Relaxed structures from a DFT study of Sn substituting for Si at the (011) twin boundary in C54 TiSi2

They can include metastable forms and reference structures, such as a clean host or a free molecule. Learned potentials proposed many of the starting structures, and made any amorphous part.

A bicrystal and its third vector (Si127SnTi64), relaxed in r2SCAN:
192
Lattice="9.5577 5.9227 -0.002 -9.5577 5.9227 0.0027 -0.0059 0.0013 23.9388" pbc="T T T"
Ti -0.639 1.708 0.002
Ti -4.142 4.67 0.002
Ti 0.636 4.67 0
Ti 5.415 4.669 -0.002
Ti -5.418 7.632 0.003
Ti -0.639 7.631 0
Ti 4.14 7.631 0
Ti 0.637 10.592 0
Si -3.003 2.647 1.156
Si 1.777 2.647 1.154
Si -6.558 5.608 1.156
Si -1.779 5.608 1.156
Si 3 5.607 1.154
Si 7.778 5.607 1.152
Si -3.001 8.57 1.155
Si 1.777 8.569 1.153
Si 0.603 0.646 1.992
Si -5.386 3.608 1.993
Si -0.606 3.608 1.994
Si 4.174 3.609 1.993
Si -4.175 6.57 1.993
Si 0.603 6.57 1.993
Si 5.383 6.569 1.992
Si -0.606 9.53 1.993
Ti -1.778 1.571 3.026
Ti -3.002 4.534 3.028
Ti 1.777 4.534 3.025
Ti 6.557 4.533 3.026
Ti -6.557 7.495 3.029
Ti -1.78 7.494 3.027
Ti 3 7.494 3.025
Ti 1.777 10.455 3.025
Si 0.587 2.507 3.974
Si -5.37 5.466 3.979
Si -0.591 5.467 3.981
Si 4.188 5.468 3.98
Si -4.189 8.427 3.982
Si 0.585 8.429 3.98
Si 5.368 8.427 3.974
Si -0.591 11.387 3.978
Si -1.788 3.516 5.019
Si 2.99 3.519 5.018
Si -7.773 6.477 5.02
Si -2.993 6.477 5.024
Si 1.782 6.481 5.016
Si 6.566 6.483 5.016
Si -1.789 9.436 5.026
Si 2.989 9.439 5.018
Ti -0.595 1.479 5.972
Ti -4.184 4.426 5.97
Ti 0.594 4.44 5.974
Ti 5.379 4.443 5.971
Ti -5.379 7.396 5.977
Ti -0.596 7.4 5.982
Ti 4.183 7.405 5.975
Ti 0.597 10.36 5.976
Si -2.991 2.393 6.932
Si 1.778 2.397 6.919
Si -6.572 5.351 6.928
Si -1.783 5.351 6.93
Si 2.979 5.38 6.929
Si 7.778 5.369 6.917
Si 1.792 8.323 6.936
Si -2.993 8.322 6.953
Si 4.131 3.435 7.915
Si -4.191 6.306 7.92
Si 0.591 0.451 7.967
Si -5.372 3.407 7.978
Si -0.588 3.404 7.974
Si 0.6 6.376 7.977
Si 5.356 6.381 7.973
Si -0.585 9.339 7.982
Ti -1.784 1.384 8.935
Ti -2.996 4.32 8.923
Ti 1.777 4.341 8.931
Ti 6.592 4.407 8.909
Ti -6.599 7.294 8.916
Ti -1.737 7.278 8.933
Ti 2.998 7.3 8.939
Ti 1.784 10.273 8.937
Si 0.592 2.3 9.974
Si -0.559 5.239 9.958
Si -5.376 5.272 9.986
Si 4.168 5.253 9.983
Sn -4.152 8.198 10.035
Si 0.621 8.222 9.97
Si 5.372 8.229 9.979
Si -0.576 11.226 9.966
Si -1.785 3.266 10.827
Si -7.779 6.233 10.835
Si 1.786 6.226 10.828
Si 6.562 6.244 10.827
Si 2.997 9.193 10.819
Si -1.692 9.252 10.81
Si 2.912 3.269 10.862
Si -2.817 6.052 10.857
Ti -0.641 1.25 11.985
Ti -4.161 4.195 11.996
Ti 0.62 4.206 11.991
Ti 5.405 4.274 12.031
Ti -0.63 7.168 11.977
Ti 4.136 7.164 11.982
Ti 0.632 10.131 11.977
Ti -5.494 7.113 12.08
Si -1.793 3.268 13.143
Si -3.038 6.225 13.146
Si 1.766 6.232 13.14
Si 6.56 6.256 13.142
Si -1.794 9.193 13.122
Si 2.98 9.187 13.133
Si 2.997 3.287 13.16
Si -7.817 6.228 13.152
Si 0.586 2.313 13.987
Si -5.402 5.242 14.009
Si -0.619 5.271 13.984
Si 4.157 5.29 13.996
Si -4.186 8.24 13.978
Si 0.59 8.233 13.978
Si 5.364 8.234 13.986
Si -0.62 11.187 13.978
Ti -1.789 1.387 15.021
Ti -3.014 4.343 15.019
Ti 1.76 4.349 15.02
Ti 6.545 4.349 15.003
Ti -6.57 7.305 15.011
Ti -1.794 7.308 15.005
Ti 2.983 7.31 15.019
Ti 1.764 10.262 15.017
Si 0.575 0.447 15.965
Si -5.382 3.408 15.976
Si -0.605 3.415 15.972
Si 4.175 3.409 15.972
Si -4.199 6.371 15.971
Si 0.573 6.376 15.968
Si 5.357 6.375 15.972
Si -0.603 9.333 15.966
Si -3.006 2.402 17.014
Si 1.774 2.398 17.008
Si -6.579 5.36 17.012
Si -1.801 5.364 17.011
Si 2.979 5.363 17.011
Si 7.756 5.36 17.006
Si -3.003 8.324 17.006
Si 1.772 8.322 17.013
Ti -0.609 1.479 17.966
Ti -4.196 4.441 17.969
Ti 0.583 4.44 17.964
Ti 5.361 4.44 17.962
Ti -5.387 7.401 17.967
Ti -0.61 7.402 17.966
Ti 4.169 7.401 17.967
Ti 0.582 10.363 17.964
Si -1.799 3.52 18.921
Si 2.979 3.519 18.918
Si -7.784 6.481 18.92
Si -3.005 6.482 18.919
Si 1.773 6.481 18.92
Si 6.553 6.481 18.919
Si -1.801 9.443 18.918
Si 2.979 9.442 18.92
Si 0.576 2.507 19.96
Si -5.382 5.47 19.963
Si -0.603 5.469 19.962
Si 4.176 5.469 19.96
Si -4.202 8.43 19.96
Si 0.577 8.431 19.96
Si 5.355 8.43 19.961
Si -0.603 11.392 19.96
Ti -1.791 1.574 20.915
Ti -3.014 4.536 20.915
Ti 1.765 4.535 20.913
Ti 6.544 4.535 20.91
Ti -6.57 7.497 20.915
Ti -1.791 7.497 20.913
Ti 2.988 7.497 20.913
Ti 1.764 10.458 20.913
Si 0.591 0.65 21.946
Si -5.397 3.611 21.949
Si -0.618 3.611 21.949
Si 4.161 3.611 21.947
Si -4.188 6.572 21.946
Si 0.591 6.571 21.947
Si 5.37 6.571 21.946
Si -0.618 9.534 21.946
Si -3.014 2.649 22.787
Si 1.765 2.649 22.785
Si -6.571 5.61 22.787
Si -1.791 5.61 22.787
Si 2.987 5.61 22.785
Si 7.766 5.61 22.782
Si -3.013 8.572 22.785
Si 1.765 8.571 22.785

A bicrystal and its third vector (Si31SnTi16), relaxed in r2SCAN:
48
Lattice="4.7789 0 -0.0039 0 5.9227 0.0017 -0.0195 0.0069 24.067" pbc="T T T"
Si 1.777 2.647 1.142
Si 3.001 5.607 1.141
Si 0.606 0.646 1.978
Si 4.173 3.609 1.978
Ti 3.001 1.572 3.012
Ti 1.779 4.535 3.015
Si 0.589 2.507 3.964
Si 4.188 5.467 3.966
Si 1.783 0.561 5.002
Si 2.99 3.514 5.007
Ti 4.184 1.484 5.964
Ti 0.603 4.433 5.957
Si 1.788 2.4 6.939
Si 2.992 5.372 6.9
Si 0.595 0.406 7.91
Si 4.143 3.432 7.921
Ti 2.999 1.335 8.926
Ti 1.829 4.395 8.921
Si 4.252 5.273 10.012
Sn 0.625 2.271 10.076
Si 1.97 0.149 10.946
Si 2.998 3.373 10.943
Ti 0.59 4.265 12.135
Ti 4.078 1.209 12.167
Si 1.716 0.338 13.252
Si 2.959 3.29 13.253
Si 0.556 2.337 14.099
Si 4.124 5.272 14.128
Ti 2.956 1.399 15.123
Ti 1.734 4.361 15.131
Si 0.55 0.463 16.088
Si 4.145 3.42 16.093
Si 1.747 2.413 17.127
Si 2.949 5.376 17.127
Ti 4.141 1.492 18.084
Ti 0.555 4.453 18.082
Si 1.745 0.573 19.034
Si 2.952 3.533 19.035
Si 0.55 2.522 20.078
Si 4.147 5.484 20.076
Ti 2.96 1.588 21.028
Ti 1.737 4.549 21.028
Si 0.565 0.661 22.064
Si 4.134 3.622 22.064
Si 1.738 2.661 22.901
Si 2.961 5.623 22.9
Ti 4.121 1.717 24.056
Ti 0.617 4.678 24.055
